Relaxed point defects in CuAu3Ti4 (P4mm)

Each is one defect in a periodic cell, named by the atoms that it adds and removes. Nearby atoms may have rearranged, and its site needn't be the most stable one. Unless it was free, the lattice is the bulk crystal's, which may come from another functional.

One Cu vacancy (Au27Cu8Ti36), relaxed in PBEsol:
71
Lattice="9.7529 0 0 0 9.7529 0 0 0 11.9624" pbc="T T T"
Cu 3.258 0 0.006
Cu 6.495 0 0.006
Cu 0 3.258 0.006
Cu 0 6.495 0.006
Au 1.597 1.597 1.438
Au 4.876 1.624 1.445
Au 8.156 1.597 1.438
Au 1.624 4.876 1.445
Au 4.876 4.876 1.438
Au 8.128 4.876 1.445
Au 4.876 8.128 1.445
Au 1.597 8.156 1.438
Au 8.156 8.156 1.438
Ti 0 0 2.914
Ti 3.244 0 2.885
Ti 6.509 0 2.885
Ti 0 3.244 2.885
Ti 3.242 3.242 2.876
Ti 6.511 3.242 2.876
Ti 0 6.509 2.885
Ti 3.242 6.511 2.876
Ti 6.511 6.511 2.876
Ti 1.629 1.629 4.538
Ti 4.876 1.63 4.521
Ti 8.123 1.629 4.538
Ti 1.63 4.876 4.521
Ti 4.876 4.876 4.505
Ti 8.123 4.876 4.521
Ti 1.629 8.123 4.538
Ti 4.876 8.123 4.521
Ti 8.123 8.123 4.538
Au 0 0 5.929
Au 3.264 0 5.922
Au 6.489 0 5.922
Au 0 3.264 5.922
Au 3.265 3.265 5.92
Au 6.488 3.265 5.92
Au 0 6.489 5.922
Au 3.265 6.488 5.92
Au 6.488 6.488 5.92
Au 1.643 1.643 7.624
Au 8.11 1.643 7.624
Au 1.643 8.11 7.624
Au 8.11 8.11 7.624
Au 4.876 1.63 7.658
Au 1.63 4.876 7.658
Au 4.876 4.876 7.675
Au 8.123 4.876 7.658
Au 4.876 8.123 7.658
Ti 0 0 8.948
Ti 3.236 0 9.052
Ti 6.517 0 9.052
Ti 0 3.236 9.052
Ti 3.241 3.241 9.071
Ti 6.512 3.241 9.071
Ti 0 6.517 9.052
Ti 3.241 6.512 9.071
Ti 6.512 6.512 9.071
Ti 1.575 1.575 10.683
Ti 4.876 1.617 10.666
Ti 8.178 1.575 10.683
Ti 1.617 4.876 10.666
Ti 4.876 4.876 10.675
Ti 8.136 4.876 10.666
Ti 4.876 8.136 10.666
Ti 1.575 8.178 10.683
Ti 8.178 8.178 10.683
Cu 3.232 3.232 11.955
Cu 6.521 3.232 11.955
Cu 3.232 6.521 11.955
Cu 6.521 6.521 11.955
